Relaxed structures from a DFT study of these cases:
- a 2-atom Al cluster on α-cristobalite SiO2(101) with 4.9 F per nm²
- a single Al adatom on α-cristobalite SiO2(101) with 4.9 F per nm²
- a 3-atom Al cluster on α-cristobalite SiO2(101) with 4.9 F per nm²
- a 4-atom Al cluster on α-cristobalite SiO2(101) with 4.9 F per nm²
- a 5-atom Al cluster on α-cristobalite SiO2(101) with 4.9 F per nm²
- a 6-atom Al cluster on α-cristobalite SiO2(101) with 4.9 F per nm²

They can include metastable forms and reference structures, such as a clean host or a free molecule. Learned potentials proposed many of the starting structures, and made any amorphous part.

A slab (Al2F8H8O56Si32, net moment 2 μB), relaxed in r2SCAN+rVV10 with the first 40 atoms held:
106
Lattice="12.8567 0 0 -2.0524 12.6918 0 0 0 26.7" pbc="T T F"
H 7.08 2.814 2
H 3.353 5.987 2
H -0.375 9.16 2
H 8.755 12.333 2
H 1.73 0.184 2.474
H 10.859 3.357 2.474
H 7.132 6.53 2.474
H 3.405 9.703 2.474
O 5.86 1.102 3.332
O 2.133 4.275 3.332
O 11.262 7.448 3.332
O 7.535 10.621 3.332
Si 6.589 2.542 3.355
Si 2.862 5.715 3.355
Si -0.866 8.888 3.355
Si 8.264 12.061 3.355
Si 2.254 0.294 3.843
O 9.267 0.518 3.774
Si 11.383 3.467 3.843
O 5.539 3.691 3.774
Si 7.656 6.64 3.843
O 1.812 6.864 3.774
Si 3.929 9.813 3.843
O 10.941 10.037 3.774
O 0 2.816 3.898
O 9.129 5.989 3.898
O 5.402 9.162 3.898
O 1.675 12.335 3.898
Si 5.232 0.017 4.345
O 2.383 1.84 4.29
Si 1.505 3.19 4.345
O 11.512 5.013 4.29
Si 10.634 6.363 4.345
O 7.785 8.186 4.29
Si 6.907 9.536 4.345
O 4.058 11.359 4.29
O 7.806 2.578 4.414
O 4.078 5.75 4.414
O 0.351 8.923 4.414
O 9.48 12.096 4.414
Si 9.104 1.719 4.845
Si 5.376 4.892 4.845
Si 1.648 8.065 4.844
Si 10.777 11.238 4.844
O 10.408 2.672 4.864
O 6.68 5.847 4.864
O 2.952 9.02 4.864
O -0.774 12.191 4.864
O 5.262 0.641 5.835
O 1.533 3.818 5.834
O 10.662 6.99 5.834
O 6.938 10.165 5.833
O 8.903 1.125 6.33
O 5.177 4.299 6.33
O 1.444 7.471 6.327
O 10.572 10.647 6.328
Si 4.713 0.364 7.324
O 0.243 2.092 7.302
Si 0.975 3.532 7.32
O 9.372 5.271 7.315
Si 10.114 6.708 7.324
O 5.649 8.442 7.305
Si 6.386 9.88 7.321
O 1.928 11.614 7.323
O 3.661 1.514 7.733
O -0.078 4.677 7.739
O 9.067 7.862 7.739
O 5.335 11.034 7.734
Si 9.514 1.271 7.822
Si 5.785 4.445 7.822
Si 2.059 7.602 7.817
Si -1.676 10.793 7.818
O 10.985 0.611 7.887
O 7.256 3.784 7.888
O 3.535 6.956 7.867
O -0.201 10.134 7.867
O 9.655 2.823 8.244
O 5.929 5.997 8.246
O 2.195 9.156 8.245
O -1.523 12.344 8.241
Si 12.493 0.987 8.304
Si 8.764 4.159 8.309
Si 5.038 7.333 8.3
Si 1.306 10.491 8.289
O 5.926 0.404 8.385
O 2.19 3.567 8.383
O 11.332 6.744 8.381
O 7.595 9.914 8.387
O 8.532 0.49 8.83
Si 3.497 2.723 8.794
O 4.798 3.665 8.827
Si -0.228 5.888 8.802
O 1.092 6.805 8.82
Si 8.903 9.069 8.8
O 10.196 10.02 8.825
Si 5.177 12.242 8.796
F 12.533 1.568 9.764
F 8.799 4.731 9.772
F 5.062 7.913 9.76
F 1.339 11.068 9.765
F 3.295 2.131 10.23
F -0.436 5.297 10.235
F 8.696 8.488 10.239
F 4.964 11.657 10.232
Al -0.123 9.257 11.688
Al 1.068 11.369 12.838

A slab (Al2F8H8O56Si32, net moment 2 μB), relaxed in r2SCAN+rVV10 with the first 40 atoms held:
106
Lattice="12.8567 0 0 -2.0524 12.6918 0 0 0 26.7" pbc="T T F"
H 7.08 2.814 2
H 3.353 5.987 2
H -0.375 9.16 2
H 8.755 12.333 2
H 1.73 0.184 2.474
H 10.859 3.357 2.474
H 7.132 6.53 2.474
H 3.405 9.703 2.474
O 5.86 1.102 3.332
O 2.133 4.275 3.332
O 11.262 7.448 3.332
O 7.535 10.621 3.332
Si 6.589 2.542 3.355
Si 2.862 5.715 3.355
Si -0.866 8.888 3.355
Si 8.264 12.061 3.355
Si 2.254 0.294 3.843
O 9.267 0.518 3.774
Si 11.383 3.467 3.843
O 5.539 3.691 3.774
Si 7.656 6.64 3.843
O 1.812 6.864 3.774
Si 3.929 9.813 3.843
O 10.941 10.037 3.774
O 0 2.816 3.898
O 9.129 5.989 3.898
O 5.402 9.162 3.898
O 1.675 12.335 3.898
Si 5.232 0.017 4.345
O 2.383 1.84 4.29
Si 1.505 3.19 4.345
O 11.512 5.013 4.29
Si 10.634 6.363 4.345
O 7.785 8.186 4.29
Si 6.907 9.536 4.345
O 4.058 11.359 4.29
O 7.806 2.578 4.414
O 4.078 5.75 4.414
O 0.351 8.923 4.414
O 9.48 12.096 4.414
Si 9.103 1.718 4.845
Si 5.377 4.892 4.846
Si 1.649 8.064 4.846
Si 10.778 11.238 4.846
O 10.407 2.674 4.867
O 6.681 5.847 4.866
O 2.953 9.019 4.866
O -0.774 12.192 4.866
O 5.26 0.647 5.833
O 1.537 3.821 5.833
O 10.665 6.991 5.834
O 6.937 10.169 5.832
O 8.901 1.123 6.33
O 5.179 4.3 6.331
O 1.446 7.469 6.331
O 10.577 10.642 6.331
Si 4.713 0.372 7.326
O 0.237 2.109 7.311
Si 0.981 3.544 7.322
O 9.38 5.282 7.333
Si 10.117 6.721 7.326
O 5.645 8.456 7.314
Si 6.382 9.894 7.322
O 1.92 11.627 7.324
O 3.664 1.525 7.739
O -0.064 4.702 7.731
O 9.07 7.876 7.734
O 5.333 11.045 7.736
Si 9.517 1.264 7.819
Si 5.785 4.456 7.823
Si 2.063 7.621 7.819
Si -1.664 10.796 7.819
O 10.99 0.611 7.878
O 7.258 3.795 7.886
O 3.534 6.96 7.881
O -0.195 10.133 7.885
O 9.659 2.821 8.236
O 5.939 6.011 8.233
O 2.207 9.174 8.236
O -1.515 12.351 8.231
Si 12.496 0.99 8.301
Si 8.768 4.154 8.3
Si 5.039 7.341 8.306
Si 1.312 10.508 8.309
O 5.93 0.414 8.383
O 2.188 3.576 8.39
O 11.334 6.764 8.385
O 7.6 9.932 8.381
O 8.546 0.48 8.83
Si 3.5 2.734 8.799
O 4.792 3.686 8.824
Si -0.221 5.908 8.795
O 1.083 6.846 8.835
Si 8.904 9.085 8.794
O 10.207 10.026 8.834
Si 5.176 12.251 8.804
F 12.529 1.557 9.767
F 8.816 4.714 9.782
F 5.066 7.913 9.769
F 1.343 11.069 9.777
F 3.298 2.151 10.239
F -0.437 5.319 10.231
F 8.698 8.491 10.23
F 4.961 11.652 10.235
Al 7.256 2.901 11.729
Al 7.005 5.538 12.286

A slab (Al2F8H8O56Si32, net moment 2 μB), relaxed in r2SCAN+rVV10 with the first 40 atoms held:
106
Lattice="12.8567 0 0 -2.0524 12.6918 0 0 0 26.7" pbc="T T F"
H 7.08 2.814 2
H 3.353 5.987 2
H -0.375 9.16 2
H 8.755 12.333 2
H 1.73 0.184 2.474
H 10.859 3.357 2.474
H 7.132 6.53 2.474
H 3.405 9.703 2.474
O 5.86 1.102 3.332
O 2.133 4.275 3.332
O 11.262 7.448 3.332
O 7.535 10.621 3.332
Si 6.589 2.542 3.355
Si 2.862 5.715 3.355
Si -0.866 8.888 3.355
Si 8.264 12.061 3.355
Si 2.254 0.294 3.843
O 9.267 0.518 3.774
Si 11.383 3.467 3.843
O 5.539 3.691 3.774
Si 7.656 6.64 3.843
O 1.812 6.864 3.774
Si 3.929 9.813 3.843
O 10.941 10.037 3.774
O 0 2.816 3.898
O 9.129 5.989 3.898
O 5.402 9.162 3.898
O 1.675 12.335 3.898
Si 5.232 0.017 4.345
O 2.383 1.84 4.29
Si 1.505 3.19 4.345
O 11.512 5.013 4.29
Si 10.634 6.363 4.345
O 7.785 8.186 4.29
Si 6.907 9.536 4.345
O 4.058 11.359 4.29
O 7.806 2.578 4.414
O 4.078 5.75 4.414
O 0.351 8.923 4.414
O 9.48 12.096 4.414
Si 9.104 1.719 4.845
Si 5.376 4.891 4.846
Si 1.649 8.064 4.845
Si 10.778 11.237 4.845
O 10.408 2.674 4.866
O 6.68 5.846 4.866
O 2.953 9.02 4.866
O -0.775 12.194 4.866
O 5.264 0.652 5.831
O 1.533 3.818 5.834
O 10.661 6.996 5.832
O 6.935 10.167 5.833
O 8.905 1.126 6.331
O 5.176 4.296 6.332
O 1.449 7.467 6.33
O 10.581 10.64 6.329
Si 4.713 0.375 7.322
O 0.248 2.116 7.342
Si 0.989 3.553 7.328
O 9.385 5.279 7.322
Si 10.113 6.721 7.325
O 5.65 8.457 7.328
Si 6.39 9.894 7.326
O 1.92 11.631 7.312
O 3.666 1.531 7.734
O -0.055 4.71 7.738
O 9.058 7.865 7.745
O 5.343 11.049 7.74
Si 9.513 1.279 7.822
Si 5.795 4.449 7.819
Si 2.068 7.624 7.817
Si -1.658 10.784 7.818
O 10.987 0.619 7.885
O 7.266 3.79 7.879
O 3.537 6.958 7.881
O -0.183 10.133 7.879
O 9.668 2.831 8.239
O 5.939 6.003 8.234
O 2.221 9.179 8.225
O -1.516 12.344 8.225
Si 12.496 0.979 8.301
Si 8.772 4.164 8.308
Si 5.043 7.335 8.309
Si 1.323 10.51 8.302
O 5.925 0.413 8.384
O 2.21 3.597 8.382
O 11.334 6.769 8.379
O 7.611 9.937 8.379
O 8.525 0.513 8.831
Si 3.509 2.739 8.795
O 4.816 3.674 8.836
Si -0.22 5.919 8.796
O 1.084 6.859 8.836
Si 8.907 9.081 8.801
O 10.225 9.999 8.825
Si 5.177 12.255 8.802
F 12.536 1.532 9.785
F 8.799 4.729 9.775
F 5.07 7.891 9.779
F 1.364 11.071 9.769
F 3.287 2.153 10.232
F -0.432 5.331 10.233
F 8.693 8.5 10.24
F 4.961 11.669 10.237
Al 8.927 12.462 11.819
Al -1.259 12.509 12.292

A slab (Al2F8H8O56Si32), relaxed in r2SCAN+rVV10 with the first 40 atoms held:
106
Lattice="12.8567 0 0 -2.0524 12.6918 0 0 0 26.7" pbc="T T F"
H 7.08 2.814 2
H 3.353 5.987 2
H -0.375 9.16 2
H 8.755 12.333 2
H 1.73 0.184 2.474
H 10.859 3.357 2.474
H 7.132 6.53 2.474
H 3.405 9.703 2.474
O 5.86 1.102 3.332
O 2.133 4.275 3.332
O 11.262 7.448 3.332
O 7.535 10.621 3.332
Si 6.589 2.542 3.355
Si 2.862 5.715 3.355
Si -0.866 8.888 3.355
Si 8.264 12.061 3.355
Si 2.254 0.294 3.843
O 9.267 0.518 3.774
Si 11.383 3.467 3.843
O 5.539 3.691 3.774
Si 7.656 6.64 3.843
O 1.812 6.864 3.774
Si 3.929 9.813 3.843
O 10.941 10.037 3.774
O 0 2.816 3.898
O 9.129 5.989 3.898
O 5.402 9.162 3.898
O 1.675 12.335 3.898
Si 5.232 0.017 4.345
O 2.383 1.84 4.29
Si 1.505 3.19 4.345
O 11.512 5.013 4.29
Si 10.634 6.363 4.345
O 7.785 8.186 4.29
Si 6.907 9.536 4.345
O 4.058 11.359 4.29
O 7.806 2.578 4.414
O 4.078 5.75 4.414
O 0.351 8.923 4.414
O 9.48 12.096 4.414
Si 9.104 1.72 4.842
Si 5.376 4.893 4.845
Si 1.648 8.062 4.849
Si 10.779 11.238 4.844
O 10.409 2.671 4.869
O 6.681 5.846 4.867
O 2.952 9.02 4.864
O -0.775 12.195 4.869
O 5.258 0.645 5.835
O 1.541 3.823 5.831
O 10.676 6.988 5.834
O 6.934 10.162 5.836
O 8.897 1.125 6.328
O 5.177 4.293 6.33
O 1.438 7.46 6.322
O 10.573 10.658 6.336
Si 4.702 0.357 7.322
O 0.232 2.131 7.308
Si 0.964 3.59 7.32
O 9.356 5.297 7.315
Si 10.144 6.72 7.336
O 5.634 8.443 7.314
Si 6.377 9.877 7.324
O 1.918 11.61 7.314
O 3.649 1.508 7.737
O -0.068 4.733 7.741
O 9.082 7.883 7.715
O 5.33 11.034 7.739
Si 9.495 1.271 7.82
Si 5.774 4.449 7.823
Si 2.025 7.585 7.825
Si -1.67 10.795 7.825
O 10.975 0.623 7.894
O 7.249 3.79 7.906
O 3.513 6.942 7.87
O -0.202 10.14 7.894
O 9.662 2.834 8.22
O 5.917 5.999 8.248
O 2.196 9.15 8.227
O -1.525 12.358 8.246
Si 12.491 0.991 8.254
Si 8.761 4.171 8.284
Si 5.01 7.331 8.3
Si 1.316 10.487 8.304
O 5.913 0.401 8.388
O 2.179 3.571 8.391
O 11.318 6.745 8.424
O 7.59 9.915 8.389
O 8.516 0.497 8.825
Si 3.487 2.724 8.787
O 4.793 3.662 8.829
O 1.06 6.823 8.839
Si 8.906 9.074 8.786
O 10.194 10.041 8.839
Si 5.165 12.24 8.799
Si -0.265 5.839 8.988
F 12.522 1.587 9.755
F 8.843 4.693 9.779
F 5.04 7.902 9.766
F 1.357 11.06 9.77
F 3.27 2.147 10.231
F 8.711 8.473 10.223
F 4.96 11.658 10.238
Al 11.203 3.196 10.789
F 10.107 1.975 10.998
Al -0.444 5.439 11.518

A slab (Al2F8H8O56Si32, net moment 2 μB), relaxed in PBEsol with the first 40 atoms held:
106
Lattice="12.8567 0 0 -2.0524 12.6918 0 0 0 26.7" pbc="T T F"
H 7.08 2.814 2
H 3.353 5.987 2
H -0.375 9.16 2
H 8.755 12.333 2
H 1.73 0.184 2.474
H 10.859 3.357 2.474
H 7.132 6.53 2.474
H 3.405 9.703 2.474
O 5.86 1.102 3.332
O 2.133 4.275 3.332
O 11.262 7.448 3.332
O 7.535 10.621 3.332
Si 6.589 2.542 3.355
Si 2.862 5.715 3.355
Si -0.866 8.888 3.355
Si 8.264 12.061 3.355
Si 2.254 0.294 3.843
O 9.267 0.518 3.774
Si 11.383 3.467 3.843
O 5.539 3.691 3.774
Si 7.656 6.64 3.843
O 1.812 6.864 3.774
Si 3.929 9.813 3.843
O 10.941 10.037 3.774
O 0 2.816 3.898
O 9.129 5.989 3.898
O 5.402 9.162 3.898
O 1.675 12.335 3.898
Si 5.232 0.017 4.345
O 2.383 1.84 4.29
Si 1.505 3.19 4.345
O 11.512 5.013 4.29
Si 10.634 6.363 4.345
O 7.785 8.186 4.29
Si 6.907 9.536 4.345
O 4.058 11.359 4.29
O 7.806 2.578 4.414
O 4.078 5.75 4.414
O 0.351 8.923 4.414
O 9.48 12.096 4.414
Si 9.106 1.718 4.858
O 10.414 2.676 4.884
Si 5.38 4.891 4.858
O 6.687 5.849 4.883
Si 1.652 8.063 4.859
O 2.959 9.021 4.883
Si 10.781 11.237 4.858
O -0.768 12.194 4.883
O 5.259 0.64 5.846
O 1.536 3.814 5.846
O 10.664 6.984 5.847
O 6.936 10.162 5.845
O 8.903 1.128 6.353
O 5.181 4.305 6.355
O 1.448 7.475 6.355
O 10.579 10.647 6.354
Si 0.986 3.553 7.347
Si 6.387 9.903 7.348
Si 4.718 0.381 7.351
O 0.235 2.118 7.362
O 9.378 5.291 7.385
Si 10.123 6.731 7.351
O 5.643 8.465 7.366
O 1.917 11.636 7.376
O -0.062 4.722 7.749
Si 9.523 1.272 7.849
O 3.666 1.544 7.756
Si 2.07 7.629 7.85
O 9.072 7.895 7.751
Si -1.658 10.804 7.85
O 5.335 11.064 7.753
O 10.995 0.6 7.913
O 7.263 3.785 7.921
Si 5.791 4.464 7.854
O 3.538 6.949 7.916
O -0.19 10.122 7.92
O 9.682 2.83 8.278
O 5.962 6.02 8.276
O 2.229 9.184 8.278
O -1.493 12.36 8.273
O 5.938 0.443 8.414
Si 12.498 0.993 8.358
O 2.197 3.605 8.421
Si 8.77 4.157 8.357
O 11.342 6.793 8.416
Si 5.041 7.344 8.362
O 7.608 9.961 8.413
Si 1.314 10.511 8.365
Si 3.504 2.746 8.833
Si -0.217 5.92 8.829
Si 8.909 9.097 8.829
Si 5.181 12.263 8.838
O 8.555 0.496 8.879
O 4.801 3.702 8.873
O 1.093 6.862 8.884
O 10.216 10.043 8.883
F 12.519 1.542 9.838
F 5.057 7.899 9.841
F 1.333 11.054 9.849
F 8.806 4.699 9.853
F 3.294 2.158 10.28
F -0.441 5.327 10.271
F 8.694 8.498 10.271
F 4.957 11.66 10.275
Al 7.25 2.897 11.784
Al 6.998 5.534 12.342

A slab (Al2F8H8O56Si32, net moment 2 μB), relaxed in rev-vdW-DF2 with the first 40 atoms held:
106
Lattice="12.8567 0 0 -2.0524 12.6918 0 0 0 26.7" pbc="T T F"
H 7.08 2.814 2
H 3.353 5.987 2
H -0.375 9.16 2
H 8.755 12.333 2
H 1.73 0.184 2.474
H 10.859 3.357 2.474
H 7.132 6.53 2.474
H 3.405 9.703 2.474
O 5.86 1.102 3.332
O 2.133 4.275 3.332
O 11.262 7.448 3.332
O 7.535 10.621 3.332
Si 6.589 2.542 3.355
Si 2.862 5.715 3.355
Si -0.866 8.888 3.355
Si 8.264 12.061 3.355
Si 2.254 0.294 3.843
O 9.267 0.518 3.774
Si 11.383 3.467 3.843
O 5.539 3.691 3.774
Si 7.656 6.64 3.843
O 1.812 6.864 3.774
Si 3.929 9.813 3.843
O 10.941 10.037 3.774
O 0 2.816 3.898
O 9.129 5.989 3.898
O 5.402 9.162 3.898
O 1.675 12.335 3.898
Si 5.232 0.017 4.345
O 2.383 1.84 4.29
Si 1.505 3.19 4.345
O 11.512 5.013 4.29
Si 10.634 6.363 4.345
O 7.785 8.186 4.29
Si 6.907 9.536 4.345
O 4.058 11.359 4.29
O 7.806 2.578 4.414
O 4.078 5.75 4.414
O 0.351 8.923 4.414
O 9.48 12.096 4.414
Si 9.105 1.714 4.864
O 10.415 2.675 4.893
Si 5.378 4.888 4.865
O 6.689 5.848 4.891
Si 1.65 8.06 4.865
O 2.961 9.02 4.892
Si 10.779 11.234 4.864
O -0.767 12.194 4.892
O 5.26 0.652 5.845
O 1.536 3.826 5.845
O 10.665 6.996 5.846
O 6.937 10.173 5.844
O 8.891 1.108 6.354
O 5.168 4.285 6.356
O 1.436 7.457 6.357
O 10.568 10.629 6.356
Si 4.699 0.375 7.343
O 0.226 2.099 7.328
Si 0.966 3.547 7.339
O 9.368 5.273 7.348
Si 10.102 6.725 7.343
O 5.634 8.445 7.331
Si 6.368 9.896 7.34
O 1.909 11.617 7.341
O 3.632 1.529 7.75
O -0.097 4.706 7.743
O 9.037 7.881 7.746
O 5.301 11.049 7.747
O 10.99 0.567 7.911
Si 9.516 1.245 7.852
O 7.258 3.751 7.918
Si 5.785 4.438 7.857
O 3.533 6.918 7.915
Si 2.063 7.603 7.854
O -0.194 10.092 7.92
Si -1.664 10.779 7.854
Si 12.498 0.977 8.34
O 9.688 2.809 8.272
Si 8.772 4.138 8.334
O 5.966 5.999 8.274
Si 5.042 7.327 8.343
O 2.233 9.163 8.277
Si 1.316 10.495 8.348
O -1.489 12.34 8.272
O 5.91 0.434 8.423
O 2.168 3.596 8.429
O 11.312 6.782 8.425
O 7.579 9.95 8.422
Si 3.479 2.731 8.834
Si -0.244 5.904 8.833
Si 8.883 9.081 8.833
Si 5.155 12.247 8.841
O 8.537 0.476 8.883
O 4.787 3.679 8.878
O 1.075 6.839 8.886
O 10.2 10.021 8.885
F 12.526 1.553 9.817
F 8.819 4.707 9.827
F 5.066 7.909 9.818
F 1.344 11.066 9.827
F 3.268 2.13 10.281
F -0.469 5.298 10.275
F 8.67 8.471 10.276
F 4.932 11.631 10.278
Al 7.266 2.921 11.868
Al 7.008 5.595 12.365

A slab (Al3F8H8O56Si32, net moment 1 μB), relaxed in r2SCAN+rVV10 with the first 40 atoms held:
107
Lattice="12.8567 0 0 -2.0524 12.6918 0 0 0 26.7" pbc="T T F"
H 7.08 2.814 2
H 3.353 5.987 2
H -0.375 9.16 2
H 8.755 12.333 2
H 1.73 0.184 2.474
H 10.859 3.357 2.474
H 7.132 6.53 2.474
H 3.405 9.703 2.474
O 5.86 1.102 3.332
O 2.133 4.275 3.332
O 11.262 7.448 3.332
O 7.535 10.621 3.332
Si 6.589 2.542 3.355
Si 2.862 5.715 3.355
Si -0.866 8.888 3.355
Si 8.264 12.061 3.355
Si 2.254 0.294 3.843
O 9.267 0.518 3.774
Si 11.383 3.467 3.843
O 5.539 3.691 3.774
Si 7.656 6.64 3.843
O 1.812 6.864 3.774
Si 3.929 9.813 3.843
O 10.941 10.037 3.774
O 0 2.816 3.898
O 9.129 5.989 3.898
O 5.402 9.162 3.898
O 1.675 12.335 3.898
Si 5.232 0.017 4.345
O 2.383 1.84 4.29
Si 1.505 3.19 4.345
O 11.512 5.013 4.29
Si 10.634 6.363 4.345
O 7.785 8.186 4.29
Si 6.907 9.536 4.345
O 4.058 11.359 4.29
O 7.806 2.578 4.414
O 4.078 5.75 4.414
O 0.351 8.923 4.414
O 9.48 12.096 4.414
Si 9.103 1.718 4.846
Si 5.376 4.891 4.846
Si 1.649 8.065 4.847
Si 10.779 11.238 4.846
O 10.408 2.673 4.867
O 6.68 5.847 4.867
O 2.954 9.019 4.866
O -0.774 12.193 4.866
O 5.266 0.653 5.831
O 1.539 3.818 5.833
O 10.662 6.99 5.835
O 6.937 10.165 5.834
O 8.901 1.124 6.331
O 5.174 4.297 6.331
O 1.445 7.478 6.335
O 10.58 10.645 6.332
Si 4.707 0.363 7.316
O 0.23 2.11 7.314
Si 0.977 3.544 7.32
O 9.364 5.283 7.325
Si 10.114 6.715 7.328
O 5.65 8.449 7.322
Si 6.385 9.888 7.324
O 1.925 11.613 7.287
O 3.655 1.514 7.732
O -0.068 4.703 7.721
O 9.071 7.875 7.742
O 5.336 11.043 7.734
Si 9.51 1.276 7.822
Si 5.783 4.445 7.822
Si 2.058 7.621 7.826
Si -1.666 10.804 7.822
O 10.979 0.614 7.892
O 7.254 3.786 7.89
O 3.532 6.966 7.881
O -0.195 10.147 7.893
O 9.657 2.83 8.236
O 5.927 5.998 8.243
O 2.2 9.175 8.25
O -1.522 12.358 8.236
Si 12.487 0.996 8.308
Si 8.761 4.163 8.312
Si 5.037 7.335 8.31
Si 1.316 10.516 8.3
O 5.917 0.403 8.382
O 2.19 3.575 8.383
O 11.328 6.75 8.388
O 7.598 9.931 8.386
O 8.524 0.504 8.833
Si 3.494 2.723 8.792
O 4.798 3.665 8.829
Si -0.224 5.901 8.797
O 1.091 6.822 8.83
Si 8.905 9.085 8.798
O 10.197 10.039 8.831
Si 5.171 12.249 8.795
F 1.387 11.14 9.746
F 12.524 1.562 9.775
F 8.797 4.725 9.78
F 5.069 7.901 9.777
F 3.287 2.136 10.23
F -0.431 5.268 10.218
F 8.694 8.506 10.241
F 4.962 11.661 10.233
Al -1.095 9.946 12.092
Al 1.145 8.824 12.352
Al -0.963 7.526 12.717

A slab (Al3F8H8O56Si32, net moment 1 μB), relaxed in r2SCAN+rVV10 with the first 40 atoms held:
107
Lattice="12.8567 0 0 -2.0524 12.6918 0 0 0 26.7" pbc="T T F"
H 7.08 2.814 2
H 3.353 5.987 2
H -0.375 9.16 2
H 8.755 12.333 2
H 1.73 0.184 2.474
H 10.859 3.357 2.474
H 7.132 6.53 2.474
H 3.405 9.703 2.474
O 5.86 1.102 3.332
O 2.133 4.275 3.332
O 11.262 7.448 3.332
O 7.535 10.621 3.332
Si 6.589 2.542 3.355
Si 2.862 5.715 3.355
Si -0.866 8.888 3.355
Si 8.264 12.061 3.355
Si 2.254 0.294 3.843
O 9.267 0.518 3.774
Si 11.383 3.467 3.843
O 5.539 3.691 3.774
Si 7.656 6.64 3.843
O 1.812 6.864 3.774
Si 3.929 9.813 3.843
O 10.941 10.037 3.774
O 0 2.816 3.898
O 9.129 5.989 3.898
O 5.402 9.162 3.898
O 1.675 12.335 3.898
Si 5.232 0.017 4.345
O 2.383 1.84 4.29
Si 1.505 3.19 4.345
O 11.512 5.013 4.29
Si 10.634 6.363 4.345
O 7.785 8.186 4.29
Si 6.907 9.536 4.345
O 4.058 11.359 4.29
O 7.806 2.578 4.414
O 4.078 5.75 4.414
O 0.351 8.923 4.414
O 9.48 12.096 4.414
Si 9.104 1.719 4.845
Si 5.376 4.891 4.846
Si 1.649 8.064 4.846
Si 10.778 11.238 4.847
O 10.408 2.674 4.867
O 6.68 5.846 4.867
O 2.953 9.02 4.867
O -0.774 12.192 4.866
O 5.263 0.645 5.835
O 1.539 3.827 5.83
O 10.668 6.991 5.833
O 6.935 10.162 5.836
O 8.903 1.126 6.332
O 5.173 4.296 6.331
O 1.447 7.47 6.331
O 10.575 10.651 6.335
Si 4.713 0.367 7.326
O 0.253 2.091 7.284
Si 0.981 3.535 7.315
O 9.361 5.28 7.31
Si 10.105 6.715 7.319
O 5.639 8.455 7.326
Si 6.388 9.887 7.329
O 1.929 11.619 7.325
O 3.663 1.52 7.737
O -0.073 4.682 7.734
O 9.058 7.871 7.719
O 5.346 11.047 7.742
Si 9.517 1.284 7.821
Si 5.783 4.448 7.822
Si 2.056 7.616 7.822
Si -1.669 10.791 7.826
O 10.988 0.627 7.888
O 7.253 3.786 7.89
O 3.527 6.957 7.889
O -0.193 10.14 7.879
O 9.66 2.838 8.237
O 5.93 6.002 8.236
O 2.2 9.168 8.246
Si 12.499 0.995 8.297
Si 8.76 4.168 8.307
Si 5.034 7.335 8.312
Si 1.311 10.506 8.312
O -1.528 12.345 8.251
O 5.928 0.412 8.386
O 2.191 3.574 8.382
O 11.32 6.744 8.382
O 7.603 9.924 8.388
O 8.53 0.514 8.833
Si 3.498 2.729 8.796
O 4.797 3.675 8.833
Si -0.233 5.893 8.792
O 1.071 6.834 8.827
Si 8.906 9.069 8.797
O 10.221 9.988 8.827
Si 5.181 12.256 8.799
F 12.562 1.624 9.741
F 8.797 4.738 9.772
F 5.068 7.896 9.78
F 1.342 11.073 9.779
F 3.287 2.143 10.235
F -0.441 5.308 10.231
F 8.693 8.435 10.217
F 4.974 11.677 10.241
Al 10.189 0.147 12.075
Al 10.539 12.143 12.366
Al 8.691 10.544 12.904

A slab (Al3F8H8O56Si32, net moment 1 μB), relaxed in r2SCAN+rVV10 with the first 40 atoms held:
107
Lattice="12.8567 0 0 -2.0524 12.6918 0 0 0 26.7" pbc="T T F"
H 7.08 2.814 2
H 3.353 5.987 2
H -0.375 9.16 2
H 8.755 12.333 2
H 1.73 0.184 2.474
H 10.859 3.357 2.474
H 7.132 6.53 2.474
H 3.405 9.703 2.474
O 5.86 1.102 3.332
O 2.133 4.275 3.332
O 11.262 7.448 3.332
O 7.535 10.621 3.332
Si 6.589 2.542 3.355
Si 2.862 5.715 3.355
Si -0.866 8.888 3.355
Si 8.264 12.061 3.355
Si 2.254 0.294 3.843
O 9.267 0.518 3.774
Si 11.383 3.467 3.843
O 5.539 3.691 3.774
Si 7.656 6.64 3.843
O 1.812 6.864 3.774
Si 3.929 9.813 3.843
O 10.941 10.037 3.774
O 0 2.816 3.898
O 9.129 5.989 3.898
O 5.402 9.162 3.898
O 1.675 12.335 3.898
Si 5.232 0.017 4.345
O 2.383 1.84 4.29
Si 1.505 3.19 4.345
O 11.512 5.013 4.29
Si 10.634 6.363 4.345
O 7.785 8.186 4.29
Si 6.907 9.536 4.345
O 4.058 11.359 4.29
O 7.806 2.578 4.414
O 4.078 5.75 4.414
O 0.351 8.923 4.414
O 9.48 12.096 4.414
Si 9.103 1.718 4.846
Si 5.376 4.891 4.846
Si 1.649 8.064 4.846
Si 10.779 11.238 4.846
O 10.408 2.673 4.866
O 6.68 5.846 4.866
O 2.953 9.019 4.866
O -0.774 12.193 4.866
O 5.265 0.653 5.83
O 1.534 3.823 5.832
O 10.664 6.993 5.833
O 6.935 10.166 5.833
O 8.901 1.125 6.331
O 5.173 4.297 6.331
O 1.446 7.471 6.331
O 10.585 10.644 6.333
Si 4.709 0.376 7.318
O 0.233 2.12 7.317
Si 0.979 3.553 7.322
O 9.368 5.29 7.326
Si 10.112 6.723 7.324
O 5.643 8.459 7.326
Si 6.38 9.896 7.323
O 1.917 11.631 7.303
O 3.661 1.531 7.729
O -0.062 4.714 7.734
O 9.066 7.884 7.727
O 5.336 11.054 7.732
Si 9.51 1.28 7.822
Si 5.784 4.451 7.821
Si 2.059 7.626 7.821
Si -1.663 10.805 7.823
O 10.981 0.62 7.889
O 7.256 3.792 7.887
O 3.529 6.964 7.887
O -0.192 10.148 7.903
O 9.657 2.835 8.234
O 5.93 6.005 8.236
O 2.21 9.182 8.228
O -1.523 12.361 8.231
Si 12.488 1.001 8.307
Si 8.762 4.168 8.31
Si 5.036 7.339 8.31
Si 1.322 10.519 8.305
O 5.92 0.416 8.383
O 2.195 3.587 8.382
O 11.325 6.768 8.385
O 7.598 9.939 8.382
O 8.525 0.51 8.835
Si 3.498 2.736 8.793
O 4.801 3.677 8.834
Si -0.227 5.918 8.8
O 1.076 6.859 8.837
Si 8.902 9.09 8.787
O 10.205 10.031 8.832
Si 5.172 12.258 8.798
F 12.526 1.571 9.771
F 8.794 4.729 9.778
F 5.071 7.899 9.778
F 1.389 11.099 9.764
F 3.287 2.144 10.229
F -0.439 5.327 10.234
F 8.692 8.493 10.224
F 4.962 11.669 10.233
Al -1.264 11.327 12.038
Al 10.491 9.267 12.923
Al -1.157 10.785 14.495
